Relaxed surfaces of CaSiP2Be4 (R-3m)

Miller indices refer to the conventional cell with roughly a = 3.7 Å, c = 28.7 Å. A slab's termination, or an adsorbate's site, needn't be the most stable one. Unless it was free, the lattice is the bulk crystal's, which may come from another functional.

A (10-14) slab (16 Be, 4 Ca, 8 P and 4 Si atoms), relaxed in r2SCAN:
32
Lattice="3.7371 0 0 0 10.5796 0 0 0 25.7867" pbc="T T F"
Be 0 4.757 8.072
Be 1.869 1.46 8.253
Si 0 2.594 8.256
P 1.869 5.756 8.268
Ca 0 7.899 8.401
P 1.869 10.026 8.669
Be 1.869 3.669 9.18
Be 0 0.448 9.434
Be 1.869 6.114 10.512
Be 0 2.862 10.673
P 0 7.138 11.171
Si 1.869 3.973 11.431
Ca 1.869 9.282 11.418
P 0 0.876 11.637
Be 0 5.145 12.067
Be 1.869 1.847 12.398
Be 0 7.413 13.388
Be 1.869 4.114 13.72
P 1.869 8.384 14.15
Si 0 5.287 14.356
Ca 0 10.557 14.368
P 1.869 2.122 14.616
Be 1.869 6.398 15.113
Be 0 3.145 15.275
Be 1.869 8.812 16.353
Be 0 5.59 16.607
P 0 9.813 17.118
Ca 1.869 1.36 17.386
P 0 3.503 17.518
Si 1.869 6.665 17.531
Be 0 7.799 17.534
Be 1.869 4.502 17.714

A (0001) slab (8 Be, 2 Ca, 4 P and 2 Si atoms), relaxed in r2SCAN with the first 8 atoms held:
16
Lattice="3.7371 0 0 -1.8685 3.2364 0 0 0 32.7594" pbc="T T F"
Ca 0 0 13.092
P 0 2.158 14.972
Be 1.869 1.079 15.59
Be 0 2.158 17.17
Si 1.869 1.079 17.921
Be 0 0 18.673
Be 1.869 1.079 20.253
P 0 0 20.87
Be 0 0 8.038
Si 0 2.158 8.086
Be 1.869 1.079 9.03
Be 0 2.158 10.567
P 1.869 1.079 11.205
Ca 0 2.158 22.755
P 1.869 1.079 24.755
Be 0 0 24.989

A (10-17) slab (16 Be, 4 Ca, 8 P and 4 Si atoms), relaxed in r2SCAN with the first 13 atoms held:
32
Lattice="3.7371 0 0 -1.8685 12.2611 0 0 0 24.6393" pbc="T T F"
Si 1.869 9.422 10.447
Be 0 10.678 10.833
P 0 6.434 11.413
Be 1.869 0.991 11.56
Ca 1.869 4.288 11.721
Be 1.869 7.585 11.883
P 0 2.142 12.03
Be 1.869 10.158 12.609
Si 0 11.415 12.996
Be 0 0.411 13.383
P 1.869 8.427 13.963
Be 0 2.984 14.11
Ca 0 6.281 14.271
Si 0 7.424 7.741
Be 1.869 6.203 7.926
Be 1.869 8.321 8.512
P 1.869 4.367 8.866
Ca 0 2.285 9.098
Be 0 5.544 9.331
P 1.869 0.164 9.432
Be 1.869 11.398 9.477
Be 0 8.106 9.975
Be 0 9.539 14.416
P 1.869 4.11 14.612
Be 0 12.136 15.141
Be 1.869 2.237 15.497
Si 0 1.165 15.72
Be 1.869 5.274 16.518
P 0 10.377 16.522
Be 1.869 11.379 16.468
Ca 1.869 8.229 16.955
P 0 6.116 17.107
